Relaxed structures from a DFT study of interstitial H near the interface of Al2O3 on 4H-SiC(0001)

They can include metastable forms and reference structures, such as a clean host or a free molecule. Learned potentials proposed many of the starting structures, and made any amorphous part.

A periodic cell (Al50C75H5O81Si75, charge +1), relaxed in r2SCAN:
286
Lattice="11.0974 0 0 -0.4268 11.0892 0 0.2194 0.2714 24.2736" pbc="T T T"
C 8.168 0.781 0.119
C 10.315 3.063 0.216
C 7.304 3.731 0.211
C 4.272 4.423 0.172
C 6.476 6.641 0.221
C 0.43 8.189 0.207
C 5.577 9.613 0.176
C 0.048 0.073 0.29
C 5.164 1.5 0.311
C 3.419 7.494 0.271
C 8.671 8.898 0.252
C 2.578 10.459 0.286
C 2.203 2.32 0.375
C 1.281 5.219 0.371
C 9.45 5.962 0.423
Si 6.476 0.249 0.801
Si 8.596 2.504 0.789
Si 5.598 3.253 0.838
Si 4.731 6.172 0.761
Si 6.883 8.384 0.786
Si 0.448 1.824 0.88
Si 7.721 5.433 0.9
Si 1.695 6.997 0.866
Si 3.914 9.189 0.896
Si 0.863 9.88 0.884
Si 8.991 10.666 0.851
Si 3.482 1.056 0.98
Si 2.628 4.038 0.998
Si 10.695 4.723 1.049
Si 9.905 7.682 0.985
C 6.462 0.279 2.723
C 8.592 2.504 2.724
C 5.595 3.252 2.747
C 4.728 6.208 2.704
C 6.899 8.421 2.71
C 3.465 1.041 2.825
C 0.484 1.786 2.776
C 2.61 4.008 2.845
C 7.725 5.454 2.787
C 1.743 6.95 2.774
C 9.873 7.689 2.84
C 3.883 9.185 2.772
C 0.906 9.907 2.776
C 9.015 10.649 2.752
C 10.71 4.723 2.881
Si 1.749 0.54 3.415
Si 9.862 1.285 3.39
Si 6.885 2.01 3.362
Si 3.906 2.772 3.432
Si 8.989 4.217 3.43
Si 6.011 4.978 3.385
Si 3.04 5.742 3.413
Si 8.152 7.186 3.404
Si 5.179 7.93 3.355
Si 2.18 8.673 3.409
Si 10.292 9.423 3.415
Si 7.309 10.145 3.374
Si 4.337 10.892 3.409
Si 0.903 3.494 3.457
Si 0.053 6.46 3.458
C 1.755 0.537 5.307
C 9.866 1.282 5.294
C 6.878 2.011 5.275
C 3.897 2.76 5.316
C 0.908 3.492 5.335
C 9.002 4.227 5.319
C 6.015 4.978 5.287
C 3.041 5.725 5.309
C 0.054 6.454 5.336
C 8.153 7.192 5.3
C 5.174 7.931 5.271
C 2.186 8.669 5.305
C 10.295 9.421 5.306
C 7.306 10.144 5.279
C 4.323 10.888 5.3
Si 6.456 0.286 5.913
Si 3.466 1.03 5.924
Si 0.477 1.765 5.934
Si 8.577 2.503 5.923
Si 5.608 3.252 5.917
Si 2.618 3.994 5.936
Si 10.716 4.724 5.943
Si 7.723 5.468 5.923
Si 4.748 6.212 5.923
Si 1.762 6.947 5.944
Si 9.863 7.692 5.925
Si 6.875 8.424 5.917
Si 3.897 9.161 5.921
Si 0.907 9.899 5.93
Si 9.009 10.646 5.917
C 6.448 0.281 7.806
C 3.466 1.029 7.812
C 0.483 1.762 7.822
C 8.575 2.502 7.816
C 5.611 3.253 7.808
C 2.619 3.988 7.826
C 10.719 4.721 7.829
C 7.734 5.472 7.812
C 4.75 6.211 7.82
C 1.762 6.936 7.832
C 9.865 7.692 7.807
C 6.873 8.423 7.814
C 3.893 9.161 7.823
C 0.91 9.889 7.82
C 9.008 10.644 7.808
Si 8.143 0.774 8.439
Si 5.178 1.525 8.427
Si 2.195 2.262 8.447
Si 10.286 2.988 8.436
Si 7.312 3.756 8.447
Si 4.329 4.481 8.442
Si 9.442 5.972 8.441
Si 0.474 8.159 8.448
Si 8.581 8.917 8.44
Si 10.725 11.119 8.432
Si 1.333 5.209 8.46
Si 6.459 6.698 8.457
Si 3.467 7.436 8.458
Si 5.599 9.648 8.464
Si 2.614 10.398 8.451
C 8.124 0.767 10.344
C 5.178 1.534 10.304
C 10.275 2.973 10.321
C 4.331 4.474 10.344
C 9.455 5.985 10.32
C 8.579 8.922 10.329
C 10.73 11.103 10.322
C 2.202 2.267 10.363
C 7.321 3.768 10.367
C 1.332 5.191 10.37
C 6.468 6.692 10.357
C 3.458 7.43 10.362
C 0.481 8.141 10.351
C 5.591 9.639 10.386
C 2.613 10.407 10.364
Si 0.48 1.75 10.903
Si 8.563 2.488 10.9
Si 5.618 3.249 10.931
Si 10.696 4.712 10.944
Si 0.909 9.864 10.932
Si 9.003 10.644 10.904
Si 6.409 0.285 10.984
Si 3.489 1.051 10.963
Si 2.627 3.99 10.957
Si 7.78 5.5 10.991
Si 4.76 6.203 10.954
Si 1.756 6.902 10.973
Si 9.859 7.703 10.965
Si 6.884 8.412 11.005
Si 3.878 9.149 10.97
H 0.5 1.703 12.379
H 4.732 6.182 12.449
O 10.578 4.671 12.529
O 6.2 0.338 12.623
O 3.636 1.14 12.644
O 8.46 2.431 12.573
O 5.612 3.182 12.606
O 2.775 4.012 12.641
O 7.981 5.625 12.64
O 1.841 6.861 12.641
O 6.979 8.286 12.629
O 3.754 9.246 12.628
O 0.869 9.642 12.583
O 9.085 10.71 12.555
O 9.728 7.876 12.655
Al 8.135 7.24 13.452
Al 4.255 10.832 13.481
Al 3.997 2.899 13.583
Al 10.307 9.477 13.611
Al 9.605 1.067 13.746
Al 9.374 4.082 13.662
Al 2.018 8.479 13.688
Al 6.909 2.358 13.75
Al 2.566 5.446 13.926
H 7.944 9.53 14.004
O 10.362 2.631 14.141
O 10.577 11.158 14.347
O 7.988 1.009 14.611
O 5.146 1.943 14.644
O 7.751 3.77 14.598
O 8.616 9.155 14.604
O 2.702 10.173 14.595
O 3.948 4.417 14.735
O 2.886 7.112 14.736
O 0.431 8.707 14.768
O 2.109 1.787 14.878
Al 1.161 11.173 14.903
O 1.274 4.604 14.962
O 9.772 5.233 15.036
Al 0.735 2.865 15.064
O 5.178 10.441 15.122
O 7.742 6.886 15.193
Al 7.971 5.149 15.727
Al 6.661 11.236 15.813
Al 0.138 5.53 15.984
Al 3.835 9.635 16.064
Al 4.725 1.44 16.268
Al 8.099 8.419 16.265
Al 4.449 4.444 16.424
Al 2.839 7.191 16.497
O 10.975 2.416 16.619
Al 0.374 8.643 16.604
O 0.598 10.741 16.602
O 0.978 6.917 16.65
O 6.251 4.433 16.751
O 4.531 8.024 16.828
O 2.311 8.919 16.831
O 6.393 1.431 16.901
O 7.334 10.036 16.908
O 3.477 11.153 17
O 9.686 8.509 17.091
O 4.06 2.83 17.158
O 8.9 5.095 17.307
O 3.257 5.568 17.273
Al 0.241 0.997 17.599
O 0.35 4.724 17.634
Al 6.856 2.994 17.706
Al 10.051 3.587 17.745
O 7.27 7.448 17.684
Al 1.927 10.48 17.843
O 8.538 2.658 18.094
Al 5.608 7.791 18.225
O 1.869 1.135 18.375
Al 1.878 5.199 18.419
Al 8.628 6.49 18.363
O 9.652 11.222 18.529
Al 3.292 2.159 18.605
O 0.568 9.088 18.587
Al 7.099 10.329 18.702
O 5.526 9.496 18.894
Al 9.889 9.125 18.976
O 10.669 2.582 19.191
O 2.381 3.591 19.217
O 2.68 10.02 19.339
Al 9.148 1.467 19.398
O 6.152 3.48 19.358
O 9.811 7.267 19.398
O 7.37 0.831 19.544
O 4.607 1.199 19.471
O 5.35 6.479 19.526
O 8.165 9.297 19.596
O 1.682 6.462 19.682
Al 4.291 10.479 19.687
O 8.122 5.521 19.756
Al 1.767 8.439 19.825
Al 6.461 5.134 19.958
Al 1.018 2.848 20.118
Al 5.915 2.063 20.46
O 3.375 8.155 20.595
Al 9.431 6.302 20.914
O 10.189 9.727 20.91
O 1.52 1.373 21.037
Al 4.407 6.914 21.084
O 9.62 1.185 21.193
O 0.656 4.193 21.174
Al 1.497 5.821 21.428
Al 8.514 9.192 21.4
O 4.505 10.343 21.444
Al 11.155 0.271 21.485
O 1.35 9.105 21.513
O 4.418 2.564 21.597
O 3.411 5.478 21.598
O 11.016 6.856 21.724
O 8.274 7.405 21.699
O 7.204 2.348 21.787
O 6.44 5.155 21.786
O 5.726 7.895 21.858
O 9.241 4.701 22.007
Al 3.012 9.338 22.047
O 7.271 10.373 21.955
Al 2.983 1.443 22.13
Al 8.264 0.954 22.381
Al 7.654 3.964 22.522
Al -0.002 8.518 22.542
Al 5.756 9.614 22.485
Al 3.932 4.071 22.616
Al 6.882 6.795 22.569
Al 10.832 4.204 22.732
O 2.743 10.96 23.035
O 0.38 0.346 23.138
O 3.501 8.023 23.11
O 9.371 9.147 23.104
O 2.597 2.821 23.172
O 1.218 5.258 23.213
H 5.359 1.763 23.49
H 9.719 6.282 23.609

A periodic cell (Al50C75H5O81Si75, charge +1), relaxed in r2SCAN:
286
Lattice="11.0974 0 0 -0.4268 11.0892 0 0.2194 0.2714 24.2736" pbc="T T T"
C 8.17 0.783 0.12
C 10.318 3.065 0.221
C 7.306 3.732 0.212
C 4.274 4.424 0.173
C 6.478 6.642 0.222
C 0.432 8.193 0.205
C 5.579 9.614 0.177
C 0.051 0.076 0.291
C 5.166 1.503 0.312
C 3.423 7.497 0.275
C 8.671 8.9 0.255
C 2.581 10.461 0.285
C 2.205 2.322 0.376
C 1.285 5.222 0.376
C 9.452 5.965 0.425
Si 6.477 0.252 0.799
Si 8.598 2.507 0.789
Si 5.6 3.256 0.838
Si 4.732 6.174 0.762
Si 6.884 8.386 0.785
Si 0.45 1.826 0.882
Si 7.723 5.435 0.899
Si 1.697 7.001 0.864
Si 3.916 9.192 0.897
Si 0.866 9.883 0.882
Si 8.993 10.669 0.851
Si 3.484 1.058 0.98
Si 2.63 4.041 1
Si 9.907 7.685 0.983
Si 10.697 4.726 1.051
C 6.461 0.285 2.722
C 8.593 2.509 2.725
C 5.595 3.257 2.748
C 4.728 6.212 2.704
C 6.899 8.426 2.71
C 3.465 1.047 2.825
C 0.484 1.792 2.778
C 2.611 4.012 2.847
C 7.725 5.458 2.787
C 1.743 6.954 2.774
C 9.874 7.694 2.839
C 3.883 9.191 2.774
C 0.907 9.913 2.775
C 9.016 10.656 2.752
C 10.71 4.728 2.883
Si 1.749 0.546 3.415
Si 9.862 1.292 3.39
Si 6.885 2.017 3.361
Si 3.906 2.777 3.433
Si 8.989 4.223 3.43
Si 6.011 4.984 3.384
Si 3.04 5.747 3.412
Si 8.153 7.191 3.401
Si 5.178 7.935 3.352
Si 2.179 8.678 3.406
Si 10.292 9.429 3.413
Si 7.309 10.151 3.37
Si 4.337 10.898 3.407
Si 0.903 3.499 3.459
Si 0.053 6.466 3.457
C 1.754 0.545 5.307
C 9.864 1.293 5.295
C 6.876 2.022 5.274
C 3.896 2.768 5.319
C 0.906 3.5 5.337
C 9 4.236 5.32
C 6.014 4.986 5.288
C 3.038 5.732 5.31
C 0.052 6.461 5.335
C 8.152 7.199 5.297
C 5.171 7.938 5.268
C 2.181 8.676 5.303
C 10.293 9.429 5.304
C 7.305 10.153 5.275
C 4.32 10.896 5.298
Si 6.454 0.297 5.904
Si 3.464 1.038 5.923
Si 0.475 1.774 5.936
Si 8.574 2.514 5.925
Si 5.608 3.261 5.919
Si 2.616 4.002 5.938
Si 10.714 4.732 5.943
Si 7.721 5.476 5.921
Si 4.745 6.22 5.919
Si 1.758 6.954 5.941
Si 9.862 7.7 5.921
Si 6.874 8.432 5.905
Si 3.891 9.168 5.912
Si 0.904 9.908 5.927
Si 9.008 10.656 5.912
C 6.444 0.295 7.796
C 3.463 1.039 7.812
C 0.479 1.771 7.824
C 8.57 2.516 7.82
C 5.61 3.266 7.814
C 2.615 3.998 7.83
C 10.714 4.73 7.83
C 7.729 5.484 7.812
C 4.745 6.219 7.817
C 1.756 6.943 7.83
C 9.863 7.701 7.804
C 6.87 8.434 7.801
C 3.883 9.169 7.812
C 0.906 9.899 7.817
C 9.006 10.658 7.804
Si 8.139 0.788 8.434
Si 5.175 1.537 8.425
Si 2.191 2.271 8.449
Si 10.282 2.997 8.44
Si 4.325 4.491 8.445
Si 9.437 5.982 8.441
Si 6.452 6.709 8.441
Si 0.473 8.172 8.447
Si 8.581 8.931 8.419
Si 5.587 9.663 8.429
Si 2.607 10.408 8.449
Si 10.723 11.129 8.435
Si 7.31 3.773 8.46
Si 1.326 5.217 8.464
Si 3.459 7.444 8.451
C 8.115 0.781 10.336
C 5.176 1.548 10.305
C 10.269 2.981 10.326
C 4.328 4.485 10.35
C 9.448 5.998 10.316
C 0.478 8.158 10.347
C 8.575 8.937 10.313
C 5.574 9.653 10.34
C 10.725 11.112 10.326
C 2.199 2.274 10.365
C 7.32 3.801 10.391
C 1.32 5.197 10.378
C 6.453 6.717 10.35
C 3.445 7.437 10.353
C 2.606 10.417 10.361
Si 0.475 1.759 10.909
Si 8.556 2.502 10.911
Si 5.622 3.262 10.938
Si 10.677 4.721 10.947
Si 6.868 8.44 10.873
Si 8.998 10.664 10.906
Si 6.4 0.29 10.962
Si 3.487 1.058 10.961
Si 2.621 3.996 10.96
Si 7.775 5.554 11.027
Si 4.745 6.218 10.953
Si 1.743 6.911 10.974
Si 9.861 7.711 10.954
Si 3.864 9.156 10.954
Si 0.903 9.874 10.956
H 0.499 1.708 12.385
H 4.732 6.207 12.447
O 10.524 4.681 12.531
O 9.041 10.711 12.549
O 6.197 0.228 12.6
O 3.645 1.138 12.64
O 8.45 2.419 12.578
O 5.617 3.169 12.613
O 2.777 4.006 12.644
O 7.911 5.819 12.647
O 1.826 6.863 12.64
O 9.74 7.891 12.615
O 6.91 8.393 12.606
O 3.775 9.233 12.609
O 0.878 9.664 12.603
H 6.828 9.285 12.991
Al 4.23 10.814 13.482
Al 4.005 2.881 13.581
Al 8.205 7.369 13.598
Al 9.41 4.063 13.722
Al 1.996 8.466 13.692
Al 10.192 9.432 13.693
Al 9.572 1.04 13.751
Al 6.921 2.381 13.776
Al 2.564 5.418 13.943
O 10.362 2.6 14.155
O 10.505 11.119 14.387
O 7.962 1.023 14.608
O 5.15 1.918 14.639
O 7.765 3.787 14.582
O 8.669 8.911 14.593
O 2.717 10.141 14.587
O 3.947 4.384 14.741
O 2.885 7.081 14.734
O 0.458 8.729 14.782
O 2.077 1.706 14.867
Al 1.118 11.083 14.875
O 1.27 4.561 14.967
Al 0.74 2.813 15.081
O 9.775 5.246 15.056
O 5.19 10.399 15.102
O 7.634 6.819 15.244
Al 7.936 5.134 15.756
Al 6.676 11.187 15.793
Al 0.148 5.504 15.998
Al 3.847 9.606 16.06
Al 8.146 8.396 16.238
Al 4.735 1.412 16.268
Al 4.454 4.414 16.43
Al 2.852 7.168 16.497
O 10.981 2.396 16.639
O 0.991 6.895 16.647
Al 0.383 8.621 16.619
O 0.602 10.697 16.606
O 6.257 4.382 16.747
O 4.544 7.997 16.823
O 2.325 8.893 16.835
O 6.4 1.39 16.894
O 7.373 10.02 16.899
O 3.493 11.122 16.994
O 9.708 8.47 17.14
O 4.06 2.8 17.155
O 8.9 5.068 17.322
O 3.265 5.542 17.274
Al 0.251 0.956 17.584
O 0.356 4.707 17.644
Al 6.861 2.947 17.712
O 7.295 7.444 17.711
Al 10.052 3.572 17.762
Al 1.943 10.457 17.84
O 8.544 2.624 18.083
Al 5.632 7.777 18.216
O 1.874 1.109 18.366
Al 1.887 5.182 18.426
Al 8.648 6.48 18.369
O 9.671 11.216 18.543
Al 3.291 2.137 18.606
O 0.588 9.071 18.602
Al 7.124 10.311 18.69
O 5.546 9.483 18.884
Al 9.907 9.088 18.986
O 10.653 2.6 19.225
O 2.384 3.571 19.218
O 2.703 10.005 19.336
Al 9.158 1.454 19.403
O 6.164 3.462 19.358
O 9.831 7.244 19.419
O 7.378 0.814 19.543
O 4.614 1.188 19.47
O 5.361 6.46 19.519
O 8.187 9.293 19.608
O 1.697 6.45 19.684
Al 4.313 10.468 19.679
O 8.137 5.509 19.766
Al 1.788 8.428 19.828
Al 6.476 5.119 19.954
Al 1.017 2.845 20.126
Al 5.92 2.051 20.463
O 3.391 8.142 20.599
Al 9.44 6.288 20.927
O 10.208 9.703 20.935
O 1.526 1.366 21.034
Al 4.425 6.898 21.071
O 9.625 1.163 21.199
O 0.671 4.191 21.184
Al 1.508 5.819 21.434
Al 8.521 9.184 21.408
O 4.518 10.335 21.439
Al 11.162 0.26 21.487
O 1.369 9.098 21.513
O 4.423 2.556 21.599
O 3.422 5.472 21.6
O 11.028 6.849 21.735
O 8.286 7.396 21.711
O 7.209 2.338 21.789
O 6.447 5.145 21.786
O 5.734 7.884 21.855
O 9.251 4.691 22.016
Al 3.028 9.334 22.044
O 7.275 10.363 21.962
Al 2.986 1.438 22.13
Al 8.267 0.943 22.382
Al 7.66 3.956 22.522
Al 0.003 8.523 22.53
Al 5.761 9.602 22.486
Al 3.938 4.065 22.616
Al 6.888 6.786 22.57
Al 10.843 4.202 22.737
O 2.757 10.957 23.035
O 0.396 0.355 23.14
O 3.515 8.03 23.118
O 9.373 9.151 23.112
O 2.602 2.817 23.173
O 1.229 5.253 23.22
H 5.36 1.766 23.491
H 9.723 6.283 23.611

A periodic cell (Al50C75H5O81Si75, net moment 1 μB), relaxed in r2SCAN:
286
Lattice="11.0974 0 0 -0.4268 11.0892 0 0.2194 0.2714 24.2736" pbc="T T T"
C 8.175 0.767 0.111
C 10.322 3.052 0.225
C 7.307 3.717 0.217
C 4.269 4.412 0.169
C 6.493 6.629 0.233
C 0.442 8.169 0.213
C 5.589 9.59 0.208
C 0.108 0.068 0.261
C 5.171 1.478 0.303
C 2.227 2.281 0.346
C 3.439 7.473 0.28
C 8.689 8.893 0.257
C 1.289 5.198 0.39
C 9.46 5.947 0.435
C 2.601 10.387 0.401
Si 6.481 0.233 0.8
Si 8.6 2.493 0.784
Si 5.593 3.235 0.821
Si 4.741 6.15 0.761
Si 6.897 8.371 0.796
Si 9.018 10.662 0.812
Si 0.47 1.823 0.879
Si 7.729 5.415 0.905
Si 1.713 6.976 0.866
Si 3.934 9.153 0.944
Si 0.887 9.843 0.92
Si 3.5 1.019 0.984
Si 2.642 4.009 0.983
Si 9.919 7.668 0.986
Si 10.706 4.707 1.062
C 6.473 0.266 2.728
C 8.603 2.49 2.728
C 5.604 3.235 2.746
C 4.745 6.191 2.714
C 6.918 8.405 2.724
C 9.041 10.643 2.733
C 3.481 1.025 2.837
C 0.499 1.773 2.777
C 2.622 3.985 2.842
C 7.737 5.437 2.797
C 1.758 6.934 2.782
C 9.885 7.674 2.847
C 3.906 9.157 2.814
C 0.906 9.888 2.805
C 10.72 4.708 2.894
Si 1.764 0.526 3.421
Si 9.875 1.274 3.387
Si 6.894 1.997 3.361
Si 3.919 2.754 3.434
Si 8.999 4.201 3.435
Si 6.022 4.958 3.387
Si 3.057 5.722 3.412
Si 8.167 7.169 3.411
Si 5.199 7.907 3.374
Si 2.194 8.655 3.423
Si 10.299 9.409 3.424
Si 7.328 10.134 3.366
Si 4.351 10.875 3.419
Si 0.919 3.48 3.459
Si 0.068 6.447 3.461
C 1.769 0.525 5.314
C 9.88 1.27 5.297
C 6.89 1.998 5.281
C 3.913 2.747 5.324
C 0.923 3.478 5.34
C 9.015 4.213 5.328
C 6.031 4.962 5.296
C 3.058 5.709 5.316
C 0.068 6.441 5.342
C 8.17 7.175 5.31
C 5.193 7.912 5.29
C 2.198 8.656 5.319
C 10.303 9.407 5.316
C 7.323 10.131 5.281
C 4.338 10.874 5.312
Si 6.471 0.273 5.916
Si 3.481 1.018 5.931
Si 0.49 1.752 5.938
Si 8.588 2.49 5.928
Si 5.622 3.237 5.925
Si 2.634 3.979 5.942
Si 10.731 4.71 5.945
Si 7.737 5.452 5.931
Si 4.766 6.195 5.934
Si 1.778 6.932 5.947
Si 9.877 7.678 5.931
Si 6.894 8.409 5.923
Si 3.912 9.146 5.927
Si 0.918 9.889 5.935
Si 9.022 10.635 5.922
C 6.462 0.268 7.812
C 3.48 1.019 7.82
C 0.494 1.75 7.827
C 8.584 2.49 7.823
C 5.626 3.241 7.821
C 2.635 3.975 7.833
C 10.734 4.708 7.831
C 7.75 5.458 7.825
C 4.77 6.195 7.837
C 1.779 6.923 7.833
C 9.884 7.681 7.813
C 6.893 8.408 7.825
C 3.907 9.146 7.829
C 0.923 9.882 7.824
C 9.022 10.636 7.814
Si 8.156 0.763 8.448
Si 5.192 1.514 8.436
Si 10.296 2.974 8.439
Si 9.46 5.959 8.445
Si 8.603 8.909 8.441
Si 10.737 11.11 8.444
Si 2.205 2.25 8.455
Si 7.325 3.745 8.467
Si 4.344 4.466 8.458
Si 1.349 5.198 8.46
Si 6.48 6.682 8.472
Si 3.483 7.421 8.465
Si 0.496 8.153 8.45
Si 5.613 9.634 8.461
Si 2.628 10.387 8.456
C 8.13 0.755 10.349
C 5.19 1.525 10.314
C 10.278 2.96 10.319
C 9.481 5.975 10.318
C 0.508 8.144 10.343
C 8.604 8.915 10.333
C 10.738 11.098 10.336
C 2.207 2.256 10.373
C 7.331 3.767 10.394
C 4.344 4.461 10.361
C 1.349 5.184 10.361
C 6.495 6.676 10.397
C 3.474 7.414 10.366
C 5.606 9.616 10.38
C 2.628 10.397 10.363
Si 0.48 1.747 10.916
Si 8.566 2.476 10.918
Si 10.719 4.696 10.932
Si 9.012 10.642 10.932
Si 6.413 0.265 10.986
Si 3.499 1.039 10.965
Si 5.627 3.237 10.963
Si 2.633 3.982 10.965
Si 7.826 5.495 11.034
Si 4.77 6.19 10.976
Si 1.766 6.896 10.975
Si 9.898 7.692 10.962
Si 6.916 8.399 10.952
Si 3.885 9.134 10.972
Si 0.922 9.864 10.951
H 0.466 1.72 12.398
O 10.636 4.625 12.512
H 4.74 6.174 12.468
O 6.186 0.241 12.613
O 3.634 1.123 12.638
O 8.437 2.411 12.583
O 5.597 3.166 12.638
O 2.752 4.006 12.644
O 1.833 6.861 12.64
O 9.836 7.857 12.615
O 7.027 8.247 12.64
O 3.758 9.217 12.625
O 0.886 9.688 12.595
O 9.039 10.711 12.579
O 8.097 5.614 12.677
H 7.092 9.092 13.112
Al 4.239 10.808 13.498
Al 3.909 2.847 13.621
Al 9.341 4.273 13.659
Al 2.015 8.505 13.69
Al 10.205 9.474 13.691
Al 9.549 1.142 13.762
Al 6.904 2.422 13.799
Al 8.548 7.113 13.784
Al 2.516 5.45 13.936
O 10.259 2.754 14.232
O 10.504 11.207 14.374
O 7.935 1.062 14.622
O 7.742 3.853 14.616
O 8.779 8.799 14.623
O 2.72 10.194 14.579
O 5.092 1.926 14.667
O 2.874 7.114 14.733
O 2.071 1.8 14.788
O 3.861 4.383 14.762
O 9.757 5.741 14.753
O 0.478 8.801 14.776
Al 1.128 11.146 14.852
O 1.181 4.645 14.951
Al 0.705 2.888 15.067
O 5.197 10.366 15.085
O 7.468 6.836 15.257
Al 7.589 5.162 15.814
Al 6.633 11.21 15.789
Al 0.039 5.663 15.905
Al 3.855 9.624 16.07
Al 8.102 8.402 16.243
Al 4.672 1.465 16.311
Al 4.333 4.425 16.458
Al 2.83 7.209 16.498
O 0.965 6.963 16.63
Al 0.378 8.689 16.615
O 0.62 10.741 16.581
O 11.044 2.43 16.653
O 6.15 4.394 16.723
O 2.321 8.931 16.821
O 6.344 1.399 16.874
O 4.528 8.012 16.853
O 7.36 10.033 16.87
O 3.487 11.139 16.976
O 8.86 5.128 17.141
O 9.688 8.484 17.147
O 3.998 2.831 17.221
O 3.189 5.578 17.271
Al 0.285 0.975 17.57
O 0.237 4.812 17.554
Al 6.834 2.926 17.683
Al 9.999 3.61 17.676
O 7.273 7.458 17.727
Al 1.964 10.497 17.842
O 8.527 2.617 17.883
Al 8.666 6.494 18.315
Al 5.608 7.816 18.263
O 1.89 1.13 18.368
Al 1.767 5.251 18.38
O 0.588 9.117 18.589
O 9.713 11.295 18.557
Al 3.248 2.203 18.733
Al 7.116 10.328 18.673
O 5.532 9.533 18.905
Al 9.912 9.071 18.984
O 10.475 2.784 19.233
O 2.234 3.636 19.175
Al 9.111 1.51 19.33
O 6.263 3.517 19.282
O 2.737 10.016 19.314
O 7.421 0.835 19.441
O 9.842 7.24 19.398
O 4.644 1.272 19.497
O 5.363 6.479 19.544
O 8.192 9.308 19.581
O 8.169 5.502 19.701
O 1.647 6.507 19.657
Al 4.312 10.554 19.749
Al 1.812 8.457 19.809
Al 6.494 5.146 19.962
Al 0.86 2.957 20.104
Al 5.84 2.254 20.5
O 3.404 8.158 20.59
O 1.134 1.442 20.941
Al 9.435 6.277 20.903
O 10.185 9.686 20.93
Al 4.416 6.919 21.106
O 9.49 1.158 21.185
O 0.616 4.288 21.183
Al 10.974 0.273 21.418
O 4.686 3.138 21.428
Al 1.491 5.878 21.429
Al 8.492 9.185 21.385
O 1.366 9.042 21.507
O 4.528 10.31 21.484
O 3.334 5.578 21.652
O 8.31 7.414 21.7
O 7.202 2.356 21.782
O 6.537 5.218 21.779
O 10.996 6.847 21.755
O 5.754 7.88 21.871
O 9.229 4.704 22.027
O 7.249 10.342 21.969
Al 3.028 9.338 22.05
Al 2.327 1.094 22.294
Al 8.17 0.945 22.365
Al 7.636 3.964 22.52
Al 0.001 8.506 22.525
Al 5.742 9.58 22.516
Al 3.878 4.098 22.576
Al 6.922 6.802 22.576
Al 10.821 4.237 22.744
O 0.591 0.461 23.062
O 2.639 2.697 23.115
O 3.553 8.029 23.125
O 9.394 9.198 23.109
O 1.218 5.243 23.239
O 2.722 10.795 23.169
H 5.298 1.741 23.482
H 9.727 6.269 23.62
